Relaxed structures from a DFT study of the aqueous equilibrium [Cu(C3H2O4)(H2O)2]⁻ ⇌ [Cu(C3H2O4)(OH)]²⁻ + H2O + H⁺; ligand, in any protonation state: malonate

They can include metastable forms and fragments. Learned potentials proposed many of the starting structures.

A dissolved species (3 C, 1 Cu, 3 H and 5 O atoms, charge -2, singlet), relaxed in B3LYP-D4 in a continuum of water:
12
pbc="F F F"
Cu -0.134 -1.293 2.246
O 0.099 -0.832 0.437
C 0.5 0.335 0.061
O 0.796 1.26 0.843
C 0.578 0.548 -1.438
C -0.744 1.06 -2.054
O -1.742 1.214 -1.301
O -0.723 1.29 -3.295
H 0.836 -0.394 -1.946
H 1.363 1.283 -1.671
O -0.378 -1.754 4.018
H -0.453 -2.717 4.099

A dissolved species (3 C, 1 Cu, 3 H and 5 O atoms, charge -2, singlet), relaxed in B3LYP-D4 in a continuum of water:
12
pbc="F F F"
Cu -0.385 -1.954 -0.353
O 1.983 1.179 -0.613
C 1.147 0.993 0.313
O 1.433 0.695 1.505
C -0.341 1.196 -0.045
C -1.289 0.463 0.89
O -1.953 1.091 1.737
O -1.371 -0.82 0.772
H -0.538 2.279 0.003
H -0.509 0.866 -1.08
O 0.495 -3.186 -1.407
H 1.327 -2.802 -1.721

A dissolved species (3 C, 1 Cu, 3 H and 5 O atoms, charge -2, singlet), relaxed in B3LYP-D4 in a continuum of water:
12
pbc="F F F"
Cu -0.976 -0.422 1.619
O 2.217 -0.451 -0.297
C 1.507 0.568 -0.513
O 1.827 1.754 -0.227
C 0.152 0.371 -1.229
C -0.388 -1.044 -1.114
O -0.885 -1.404 0.021
O -0.34 -1.819 -2.088
H 0.309 0.623 -2.289
H -0.576 1.085 -0.815
O -1.038 0.511 3.209
H -1.809 0.227 3.722

A dissolved species (3 C, 1 Cu, 3 H and 5 O atoms, charge -2, singlet), relaxed in B3LYP-D4 in a continuum of water:
12
pbc="F F F"
Cu -1.001 -1.001 1.201
O -1.154 1.241 -0.01
C -0.236 1.342 -0.872
O -0.327 1.972 -1.96
C 1.092 0.616 -0.579
C 0.989 -0.879 -0.886
O 0.192 -1.588 -0.169
O 1.669 -1.366 -1.811
H 1.9 1.05 -1.18
H 1.324 0.728 0.491
O -2.185 -0.668 2.604
H -2.261 -1.448 3.172

A dissolved species (3 C, 1 Cu, 3 H and 5 O atoms, charge -2, singlet), relaxed in B3LYP-D4 in a continuum of water:
12
pbc="F F F"
Cu -0.886 0.374 2.404
O 0.796 -1.543 -3.139
C 0.83 -1.18 -1.931
O 1.32 -1.849 -0.982
C 0.219 0.206 -1.624
C 0.25 0.563 -0.15
O -0.752 0.138 0.542
O 1.207 1.206 0.323
H 0.784 0.953 -2.201
H -0.817 0.204 -1.995
O -1.027 0.579 4.233
H -1.924 0.348 4.519

A dissolved species (3 C, 1 Cu, 3 H and 5 O atoms, charge -2, singlet), relaxed in B3LYP-D4 in a continuum of water:
12
pbc="F F F"
Cu 1.588 -1.008 0.411
O -0.592 1.907 1.102
C -0.506 1.576 -0.111
O 0.035 2.264 -1.019
C -1.154 0.242 -0.543
C -1.26 -0.766 0.589
O -0.17 -1.332 0.987
O -2.363 -1.024 1.105
H -2.16 0.481 -0.921
H -0.574 -0.189 -1.372
O 3.326 -0.662 -0.099
H 3.829 -1.489 -0.128

A dissolved species (3 C, 1 Cu, 3 H and 5 O atoms, charge -2, singlet), relaxed in B3LYP-D4 in a continuum of water:
12
pbc="F F F"
Cu 1.599 -0.888 0.292
O -1.244 2.475 0.511
C -0.512 1.537 0.097
O 0.747 1.499 0.194
C -1.206 0.329 -0.565
C -1.28 -0.865 0.388
O -0.179 -1.426 0.738
O -2.392 -1.257 0.797
H -2.22 0.602 -0.879
H -0.614 0.027 -1.442
O 3.406 -0.599 -0.079
H 3.894 -1.434 -0.052

A dissolved species with 12 outer waters (3 C, 1 Cu, 27 H and 17 O atoms, charge -2, singlet), relaxed in B3LYP-D4 in a continuum of water:
48
pbc="F F F"
Cu -0.617 -0.904 1.442
O -1.07 0.254 0.021
C -0.312 1.241 -0.295
O 0.741 1.526 0.311
C -0.781 2.1 -1.457
C -1.226 1.27 -2.663
O -2.365 1.489 -3.154
O -0.401 0.417 -3.107
H 0.037 2.765 -1.766
H -1.615 2.722 -1.1
O -0.137 -2.01 2.853
H -0.831 -2.639 3.097
O -3.786 -0.72 -3.731
H -4.694 -0.508 -3.992
H -3.315 0.15 -3.63
O 2.083 -5.798 2.36
H 1.67 -6.105 3.18
H 2.142 -4.815 2.462
O 2.668 3.752 2.975
H 2.014 4.145 3.573
H 2.457 2.781 2.965
O -0.274 5.636 -0.154
H 0.527 5.084 0.032
H -0.012 6.536 0.086
O 0.792 -0.315 4.66
H 0.364 -0.982 4.043
H 0.056 0.192 5.035
O 1.298 -1.394 -1.821
H 0.751 -0.674 -2.206
H 0.801 -2.206 -2.058
O 2.138 1.1 2.687
H 1.557 1.108 1.895
H 1.631 0.632 3.392
O 1.897 4.015 0.289
H 1.493 3.119 0.195
H 2.189 4.034 1.229
O -1.281 -1.735 -4.512
H -2.25 -1.625 -4.432
H -0.938 -0.915 -4.069
O -3.069 -1.451 -1.081
H -2.405 -0.773 -0.85
H -3.364 -1.228 -1.988
O 2.264 -3.067 2.547
H 1.345 -2.679 2.669
H 2.76 -2.788 3.33
O -0.346 -3.546 -2.692
H 0.141 -4.232 -3.173
H -0.725 -2.959 -3.397

A dissolved species with 12 outer waters (3 C, 1 Cu, 27 H and 17 O atoms, charge -2, singlet), relaxed in B3LYP-D4 in a continuum of water:
48
pbc="F F F"
Cu -0.474 -1.607 0.311
O -0.119 0.921 -0.087
C 0.871 0.935 -0.876
O 0.833 1.397 -2.049
C 2.173 0.312 -0.384
C 2.248 -1.185 -0.691
O 1.24 -1.924 -0.453
O 3.32 -1.647 -1.151
H 3.035 0.813 -0.837
H 2.23 0.413 0.71
O -2.178 -1.633 1.086
H -2.525 -2.535 1.133
O -1.595 2.287 -3.048
H -0.719 1.972 -2.722
H -2.131 2.298 -2.228
O -1.991 -0.56 3.49
H -2.746 0.068 3.516
H -2.07 -1.011 2.592
O -0.086 1.295 2.637
H -0.007 1.088 1.676
H -0.688 0.598 2.989
O -2.161 3.129 2.231
H -1.371 2.576 2.445
H -2.328 2.915 1.283
O 4.85 -0.157 -2.904
H 4.191 0.492 -3.247
H 4.356 -0.64 -2.202
O 2.914 1.638 -3.753
H 2.162 1.521 -3.113
H 2.545 1.397 -4.616
O 3.349 -3.908 -2.677
H 3.302 -3.152 -2.039
H 3.832 -4.603 -2.206
O -4.128 0.135 0.644
H -3.415 -0.554 0.778
H -4.252 0.527 1.533
O 4.881 -2.431 -4.553
H 4.911 -1.587 -4.046
H 4.371 -3.028 -3.963
O -3.996 1.377 3.209
H -4.614 1.753 3.853
H -3.393 2.117 2.931
O -2.168 -2.434 5.471
H -3.018 -2.882 5.348
H -2.133 -1.759 4.747
O -2.522 2.139 -0.364
H -3.153 1.429 -0.086
H -1.634 1.698 -0.317

A dissolved species with 12 outer waters (3 C, 1 Cu, 31 H and 19 O atoms, charge -2, singlet), relaxed in B3LYP-D4 in a continuum of water:
54
pbc="F F F"
Cu 0.13 -2.174 0.932
O 0.328 -1.285 -0.714
C 1.245 -0.445 -1.018
O 2.179 -0.123 -0.25
C 1.139 0.179 -2.392
C 0.199 1.39 -2.435
O -0.324 1.8 -1.367
O 0.02 1.916 -3.571
H 0.767 -0.563 -3.114
H 2.129 0.516 -2.733
O -0.184 -3.131 2.5
H 0.686 -3.366 2.879
O 2.649 -0.655 2.439
H 1.884 -0.193 2.863
H 2.477 -0.557 1.474
O -0.974 1.382 1.275
H -1.681 0.698 1.346
H -0.679 1.386 0.338
O -2.112 -4.741 1.754
H -2.616 -5.001 2.539
H -1.335 -4.201 2.101
O -1.361 -1.393 4.021
H -1.671 -1.798 4.844
H -0.896 -2.126 3.491
O 0.465 0.642 3.498
H -0.148 -0.055 3.823
H 0.029 0.961 2.671
O 2.237 4.11 -2.032
H 2.874 4.829 -2.14
H 2.725 3.42 -1.521
O -2.173 -1.617 -1.904
H -1.263 -1.444 -1.579
H -2.611 -2.055 -1.143
O -3.389 -2.772 0.372
H -2.968 -3.529 0.859
H -4.324 -3.007 0.282
O -0.856 4.453 -3.99
H -0.528 3.531 -3.828
H -0.068 5.011 -3.905
O 2.588 -3.252 3.317
H 2.636 -2.31 3.007
H 2.801 -3.213 4.261
O 3.614 2.152 -0.642
H 3.831 2.44 0.258
H 3.095 1.317 -0.522
O 1.225 0.958 -5.814
H 0.993 1.598 -6.503
H 0.79 1.304 -4.994
O -2.923 -0.479 1.908
H -2.465 -0.823 2.709
H -3.097 -1.275 1.356
O -1.968 4.015 -1.395
H -1.717 4.373 -2.27
H -1.407 3.203 -1.342
